Relaxed structures from a DFT study of a Si vacancy near the interface of SiO2 on the polar faces of 4H-SiC

They can include metastable forms and reference structures, such as a clean host or a free molecule. Learned potentials proposed many of the starting structures, and made any amorphous part.

A periodic cell (C182H16O126Si239, net moment 2 μB), relaxed in HSE06:
563
Lattice="10.6704 11.089 0 -11.524 11.089 0 -0.8096 0.6209 25.9901" pbc="T T T"
C 4.057 4.632 0.508
C 3.631 15.722 0.515
C 3.165 7.622 0.633
C 2.741 18.713 0.642
C 0.967 5.298 0.731
C -4.944 6.862 0.716
C 6.154 6.861 0.708
C -2.827 9.031 0.713
C 8.273 9.03 0.71
C -3.561 12.135 0.744
C 7.536 12.135 0.742
C -6.591 12.722 0.661
C 4.507 12.723 0.657
C 0.543 16.388 0.735
C 1.885 2.379 0.774
C -1.084 3.051 0.803
C -1.916 6.066 0.816
C 0.179 8.288 0.812
C -5.793 9.816 0.795
C 5.304 9.816 0.786
C -8.78 10.56 0.776
C 2.317 10.56 0.768
C -0.674 11.202 0.779
C 10.423 11.201 0.78
C 1.46 13.469 0.773
C -1.509 14.139 0.803
C -4.492 14.977 0.786
C 6.604 14.978 0.791
C -2.34 17.155 0.813
C -0.244 19.377 0.817
Si 2.748 5.85 1.175
Si -7.899 13.986 1.243
Si 3.2 13.986 1.244
Si 2.324 16.94 1.184
Si -6.223 8.085 1.345
Si 4.874 8.085 1.333
Si 1.891 8.817 1.348
Si -4.065 10.326 1.284
Si 7.033 10.326 1.277
Si -5.789 16.216 1.296
Si 5.307 16.217 1.305
Si 0.605 3.578 1.398
Si -2.362 4.318 1.402
Si -0.229 6.583 1.444
Si -3.246 7.321 1.359
Si -1.119 9.499 1.386
Si -7.064 11.043 1.375
Si 4.033 11.043 1.366
Si -10.066 11.75 1.395
Si 1.032 11.749 1.391
Si -4.928 13.264 1.362
Si 6.169 13.264 1.362
Si 0.18 14.667 1.398
Si -2.787 15.407 1.399
Si -0.653 17.672 1.446
Si -3.671 18.408 1.352
Si 1.467 19.906 1.358
Si -1.544 20.588 1.387
Si -1.892 12.453 1.511
Si 9.205 12.453 1.511
C 2.747 5.84 3.124
C 2.323 16.929 3.134
C -3.224 7.318 3.241
C -6.221 8.071 3.228
C 4.876 8.071 3.214
C 1.901 8.803 3.232
C -4.065 10.312 3.201
C 7.034 10.312 3.192
C 4.034 11.036 3.242
C -4.931 13.239 3.245
C 6.166 13.238 3.245
C -7.905 13.986 3.169
C 3.193 13.985 3.17
C -5.797 16.197 3.194
C 5.299 16.198 3.204
C -3.648 18.406 3.233
C 1.478 19.892 3.244
C 0.617 3.606 3.273
C -2.364 4.355 3.273
C -0.225 6.569 3.296
C -1.101 9.519 3.266
C -7.063 11.035 3.252
C -10.057 11.756 3.273
C 1.041 11.755 3.268
C -1.923 12.475 3.343
C 9.174 12.475 3.343
C 0.192 14.696 3.274
C -2.789 15.444 3.269
C -0.648 17.658 3.298
C -1.525 20.609 3.267
Si 2.339 4.124 3.825
Si 4.445 6.337 3.814
Si 1.495 7.07 3.85
Si -4.507 8.571 3.843
Si 6.592 8.571 3.826
Si -6.216 14.475 3.845
Si 4.881 14.473 3.85
Si 1.915 15.212 3.829
Si 4.02 17.428 3.831
Si 0.208 1.894 3.931
Si -0.655 4.842 3.898
Si -3.662 5.593 3.861
Si -1.518 7.802 3.893
Si -7.492 9.306 3.874
Si 3.603 9.307 3.857
Si 0.616 10.024 3.882
Si -2.373 10.749 3.906
Si 8.724 10.749 3.903
Si -5.354 11.518 3.87
Si 5.742 11.515 3.863
Si -8.34 12.267 3.864
Si 2.757 12.266 3.86
Si -0.217 12.982 3.928
Si -3.227 13.721 3.896
Si 7.869 13.72 3.898
Si -1.08 15.931 3.898
Si -4.088 16.682 3.853
Si 1.07 18.158 3.859
Si -1.943 18.891 3.89
Si 0.19 21.113 3.888
C 2.341 4.123 5.734
C 4.45 6.339 5.711
C 1.491 7.071 5.743
C -4.509 8.565 5.741
C 6.591 8.564 5.719
C 3.602 9.303 5.744
C -6.213 14.469 5.744
C 4.885 14.465 5.749
C 1.917 15.21 5.739
C -4.084 16.684 5.742
C 4.026 17.43 5.734
C 0.198 1.895 5.803
C -0.657 4.847 5.774
C -3.658 5.593 5.751
C -1.515 7.805 5.773
C -7.49 9.303 5.766
C 0.618 10.027 5.773
C -2.375 10.753 5.785
C 8.722 10.752 5.782
C -5.355 11.507 5.761
C 5.741 11.501 5.753
C -8.341 12.262 5.765
C 2.756 12.258 5.76
C -0.227 12.983 5.799
C -3.229 13.72 5.775
C 7.867 13.717 5.776
C -1.082 15.936 5.775
C 1.067 18.159 5.753
C -1.939 18.894 5.77
C 0.194 21.117 5.78
Si 4.883 8.064 6.332
Si 0.639 3.628 6.385
Si -2.372 4.358 6.376
Si 2.762 5.842 6.373
Si -0.218 6.576 6.37
Si -3.235 7.325 6.365
Si -6.213 8.065 6.375
Si 1.906 8.795 6.379
Si -1.088 9.528 6.401
Si -4.083 10.278 6.401
Si 7.013 10.272 6.39
Si -7.061 11.026 6.395
Si 4.035 11.019 6.384
Si -10.043 11.756 6.408
Si 1.054 11.753 6.404
Si -1.947 12.483 6.389
Si 9.148 12.48 6.392
Si -4.94 13.23 6.383
Si 6.157 13.219 6.381
Si -7.912 13.982 6.388
Si 3.186 13.974 6.391
Si 0.213 14.714 6.383
Si -2.799 15.45 6.373
Si -5.798 16.202 6.351
Si 5.301 16.196 6.364
Si 2.336 16.928 6.387
Si -0.644 17.665 6.373
Si -3.661 18.416 6.352
Si 1.481 19.885 6.393
Si -1.514 20.618 6.4
C -0.212 6.58 8.243
C -3.236 7.331 8.239
C 4.884 8.062 8.203
C -2.797 15.45 8.25
C -5.802 16.21 8.232
C 5.299 16.193 8.246
C -0.642 17.669 8.249
C -3.665 18.425 8.226
C 0.645 3.631 8.262
C -2.369 4.352 8.253
C 2.761 5.844 8.269
C -6.21 8.062 8.268
C -9.188 8.795 8.282
C 1.908 8.794 8.267
C -1.084 9.532 8.285
C -4.083 10.283 8.292
C 7.011 10.27 8.281
C -7.061 11.024 8.29
C 4.033 11.007 8.28
C -10.043 11.76 8.295
C 1.051 11.754 8.292
C -1.949 12.481 8.259
C 9.144 12.474 8.265
C -4.944 13.226 8.266
C 6.152 13.202 8.263
C -7.91 13.979 8.285
C 3.189 13.961 8.29
C 0.217 14.713 8.259
C 2.333 16.924 8.284
C -1.512 20.623 8.283
Si -1.934 6.112 8.824
Si -1.487 14.196 8.849
Si 6.562 14.934 8.838
Si -4.54 14.965 8.838
Si -2.371 17.208 8.822
Si -1.057 3.102 8.852
Si 1.06 5.353 8.909
Si -4.933 6.825 8.89
Si -7.907 7.56 8.918
Si 3.208 7.571 8.88
Si 0.205 8.296 8.896
Si -2.8 9.045 8.904
Si -5.788 9.784 8.924
Si 5.303 9.754 8.892
Si -8.763 10.523 8.917
Si 2.33 10.516 8.91
Si -11.76 11.265 8.909
Si -0.666 11.265 8.908
Si -3.653 12.015 8.92
Si 7.44 11.989 8.921
Si -6.642 12.746 8.943
Si 4.457 12.717 8.943
Si -9.612 13.493 8.925
Si 1.482 13.483 8.925
Si -7.489 15.704 8.914
Si 3.607 15.684 8.92
Si 0.623 16.431 8.911
Si -5.374 17.939 8.853
Si -0.228 19.388 8.901
Si -3.227 20.133 8.899
C -1.043 3.086 10.711
C -1.931 6.115 10.671
C -1.479 14.19 10.707
C 6.552 14.91 10.687
C -4.567 15.003 10.69
C -2.406 17.229 10.67
C 1.088 5.373 10.817
C -4.932 6.818 10.785
C 6.016 6.991 10.769
C -7.901 7.556 10.821
C 3.4 7.628 10.803
C 0.236 8.284 10.785
C -2.795 9.045 10.796
C 5.258 9.551 10.82
C -5.786 9.784 10.827
C -8.766 10.524 10.804
C 2.321 10.516 10.797
C -11.761 11.272 10.797
C -0.672 11.274 10.797
C -3.656 12.037 10.829
C 7.422 11.953 10.836
C -9.611 13.506 10.827
C 1.478 13.488 10.828
C -7.484 15.709 10.818
C 3.612 15.666 10.824
C 0.614 16.429 10.816
C -0.23 19.382 10.787
C -3.219 20.133 10.792
C 4.46 12.663 10.874
C -6.645 12.751 10.868
Si -2.368 4.344 11.089
C 4.894 8.048 11.06
Si -2.804 15.459 11.089
Si -5.326 5.074 11.387
Si -0.249 6.56 11.391
Si -3.216 7.295 11.386
Si -9.196 8.795 11.416
Si 1.96 8.791 11.412
Si -1.067 9.537 11.389
Si -4.077 10.293 11.438
Si -10.048 11.77 11.405
Si 1.042 11.755 11.405
Si -5.791 16.28 11.392
Si 2.337 16.915 11.45
Si -0.701 17.654 11.391
Si -3.698 18.425 11.387
Si -1.505 20.631 11.391
Si -1.521 1.404 11.454
Si 0.617 3.636 11.455
Si 2.827 5.895 11.453
Si -6.194 8.055 11.463
Si 6.979 10.19 11.453
Si 4.026 10.888 11.482
Si -7.072 11.006 11.481
Si -1.941 12.522 11.454
Si 6.172 13.216 11.455
Si -4.931 13.298 11.452
Si 3.179 13.945 11.501
Si -7.921 14.008 11.498
Si 0.174 14.707 11.454
C -2.368 4.323 12.812
C -2.78 15.432 12.81
C -5.281 5.059 13.265
C 2.816 5.927 13.349
C -0.304 6.522 13.288
C -3.207 7.265 13.279
C -9.211 8.794 13.289
C 1.84 8.783 13.285
C -1.096 9.553 13.255
C -4.088 10.3 13.325
C -10.039 11.779 13.26
C 1.045 11.751 13.26
C -5.724 16.318 13.275
C -0.694 17.614 13.286
C -3.576 18.353 13.282
C -1.493 20.649 13.255
C -1.519 1.437 13.425
C 0.574 3.642 13.405
C -6.179 8.052 13.403
C 6.996 10.203 13.356
C 4.029 10.865 13.409
C -7.078 10.996 13.403
C -1.945 12.546 13.429
C 6.187 13.226 13.384
C -4.921 13.331 13.382
C 0.14 14.707 13.406
C 2.368 16.927 13.351
C -7.936 14.047 13.455
C 3.162 13.964 13.46
Si -0.912 4.784 13.836
Si -3.465 5.425 13.787
Si -1.514 7.809 13.837
Si -1.323 15.882 13.838
Si -3.872 16.541 13.782
Si -1.888 18.907 13.839
Si -2.749 2.863 13.869
Si -6.536 6.287 13.915
Si 1.395 7.062 13.881
Si 0.595 10.04 13.876
Si -10.466 10.054 13.876
Si 8.729 10.749 13.928
Si -2.376 10.78 13.921
Si -3.17 13.985 13.872
Si -6.191 14.611 13.949
Si 1.01 18.15 13.884
Si 0.228 1.88 13.985
Si 2.271 4.244 14.026
Si 4.583 6.593 13.968
Si -4.439 8.535 13.955
Si -7.538 9.221 14.031
Si 5.734 11.463 13.974
Si -5.362 11.559 13.959
Si 2.74 12.174 13.957
Si -8.357 12.264 13.959
Si -0.2 12.956 13.991
Si 4.922 14.475 13.958
Si 1.827 15.263 14.038
Si 6.713 8.427 14.074
Si 3.486 9.093 14.105
C -2.383 4.394 15.127
C -2.797 15.508 15.127
H 1.251 7.137 15.331
H 0.85 18.216 15.331
O -6.297 6.153 15.543
O -1.564 7.942 15.466
O -10.413 10.224 15.519
O 0.642 10.203 15.521
O -1.899 19.041 15.472
O 0.426 1.664 15.646
O 2.002 4.515 15.643
O 4.781 6.283 15.588
O -4.107 8.57 15.583
O -7.769 8.943 15.648
O -2.362 10.515 15.55
O 8.777 10.51 15.561
O 5.624 11.522 15.588
O -5.455 11.566 15.575
O -8.571 12.142 15.588
O 2.529 12.07 15.585
O 0.012 12.741 15.65
O 5.082 14.705 15.587
O -6.022 14.824 15.575
O 7.098 8.523 15.689
O 3.246 8.985 15.736
O 1.575 15.564 15.653
Si -2.61 9.006 16.116
H -2.399 4.436 16.212
Si -9.992 11.645 16.211
Si 1.098 11.612 16.215
H -2.813 15.551 16.212
Si -2.932 20.093 16.16
Si 4.761 15.994 16.511
Si -6.35 16.098 16.518
H -0.707 1.77 17.077
Si 2.384 5.148 17.091
O 2.392 6.762 17.117
Si -8.025 8.25 17.108
Si 5.78 11.845 17.147
Si -5.303 11.856 17.14
H -1.122 12.871 17.089
Si 1.977 16.223 17.087
O 2.021 17.839 17.08
Si 3.036 8.247 17.178
O -4.069 12.876 17.328
O 7.016 12.865 17.326
O -7.647 15.717 17.403
O 3.455 15.659 17.4
O -4.825 5.27 17.644
O -2.341 8.951 17.683
O -6.635 12.571 17.734
O 4.451 12.568 17.741
O -5.261 16.421 17.661
O -2.662 20.048 17.726
O -6.571 8.2 17.797
O 4.506 8.193 17.836
O -5.037 10.419 17.849
O -9.876 11.495 17.811
O 1.225 11.479 17.816
O -1.086 1.552 17.937
O 6.048 10.418 17.87
O -1.502 12.656 17.95
O -9.028 9.096 18.056
O 2.04 9.075 18.143
O 1.492 4.573 18.309
O 1.084 15.683 18.322
Si 8.176 13.249 18.381
Si -2.915 13.26 18.389
O -2.388 3.782 18.506
O -2.815 14.882 18.516
Si -5.522 9.084 18.632
Si 5.574 9.08 18.648
O -2.152 6.487 18.704
O -2.567 17.579 18.723
Si -2.708 7.995 18.927
Si -9.621 10.324 18.93
Si -3.108 19.092 18.947
O -4.318 8.085 19.03
Si 1.465 10.338 18.969
O -4.719 19.193 19.014
Si -6.97 13.325 19.132
Si 4.121 13.316 19.143
Si -5.222 5.045 19.24
Si -5.653 16.152 19.249
O -8.532 13.707 19.267
O 2.56 13.699 19.282
O -6.045 14.596 19.399
O 5.046 14.585 19.419
Si -2.405 5.079 19.478
Si -2.834 16.173 19.493
Si 1.879 3.713 19.641
Si 1.457 14.809 19.649
H -6.268 5.951 19.705
O 0.055 10.074 19.694
H -6.7 17.042 19.74
O -0.353 21.114 19.665
O -3.344 12.559 19.783
O 7.753 12.552 19.779
O -6.224 9.576 19.986
O 4.875 9.565 20.008
O -3.88 5.237 20.124
O -8.579 10.669 20.142
O -4.309 16.334 20.135
O 0.529 3.006 20.186
O 2.515 10.681 20.174
O 0.1 14.11 20.186
O -2.049 8.603 20.255
O -6.561 12.27 20.275
O 4.543 12.26 20.28
O -2.474 19.687 20.293
O -1.311 4.856 20.637
Si -7.035 10.784 20.659
Si 4.066 10.778 20.676
O -1.746 15.946 20.657
Si -1.023 9.7 20.834
Si -1.425 20.786 20.829
O 2.428 4.669 20.859
O 2.009 15.757 20.872
Si -0.513 3.604 21.286
O -1.879 10.974 21.338
O 9.257 10.988 21.317
Si -2.857 12.265 21.288
Si 8.252 12.26 21.281
Si -0.94 14.694 21.294
O -1.555 2.47 21.735
O -1.976 13.553 21.739
O 1.052 6.704 21.762
O 0.631 17.793 21.767
O -0.255 9.013 22.083
O -0.655 20.112 22.085
Si 1.656 5.253 22.166
O -6.583 10.7 22.213
O 4.521 10.699 22.228
O 6.929 12.034 22.208
O -4.185 12.052 22.21
Si 1.232 16.341 22.176
O 0.416 4.223 22.48
O -0.007 15.312 22.488
Si 0.19 7.633 22.767
Si -0.226 18.728 22.771
Si -5.477 11.538 23.066
Si 5.632 11.54 23.07
O -1.125 6.784 23.224
O -1.545 17.882 23.226
O 2.539 5.498 23.5
O 2.111 16.592 23.511
O 4.808 12.67 23.849
O -6.301 12.659 23.855
O -2.267 4.458 24.127
O 1.144 7.916 24.05
O -2.689 15.551 24.129
O 0.723 19.007 24.058
O -7.411 14.788 24.241
O 3.685 14.791 24.241
O -1.338 2.031 24.34
O -6.022 5.995 24.33
O -7.163 8.186 24.291
O -4.423 8.248 24.307
O 3.931 8.184 24.283
O 2.375 10.114 24.346
O -4.932 10.651 24.289
O 6.171 10.658 24.299
O -1.766 13.122 24.339
O -6.45 17.083 24.322
O -4.851 19.34 24.3
O -8.716 10.117 24.356
O -2.388 10.379 24.361
O -11.097 11.249 24.356
O -0.002 11.253 24.351
O -8.899 12.672 24.388
O 2.207 12.668 24.38
O -2.811 21.466 24.359
Si -1.508 5.873 24.493
Si -1.928 16.966 24.492
Si -7.847 16.264 24.611
Si 3.251 16.266 24.618
Si -5.781 7.516 24.841
Si 5.315 7.516 24.832
Si -8.657 8.564 24.784
Si 2.436 8.561 24.775
Si -3.786 9.678 24.849
Si 7.315 9.676 24.847
Si -7.447 13.294 24.768
Si 3.656 13.295 24.763
Si -9.599 11.322 24.925
Si 1.499 11.323 24.917
Si -1.466 11.631 24.908
Si 9.633 11.629 24.909
Si -2.299 3.121 25.07
Si -2.725 14.211 25.071
O -0.101 5.662 25.312
O -0.523 16.753 25.314
O -2.545 6.76 25.374
O -4.073 13.23 25.36
O 7.023 13.232 25.359
O -2.966 17.854 25.372
H 0.992 3.008 25.671
H -0.654 8.863 25.708
H -6.632 10.448 25.693
H 4.465 10.45 25.683
H 0.568 14.1 25.669
H -5.27 15.582 25.682
H 5.825 15.587 25.687
H -1.071 19.953 25.714
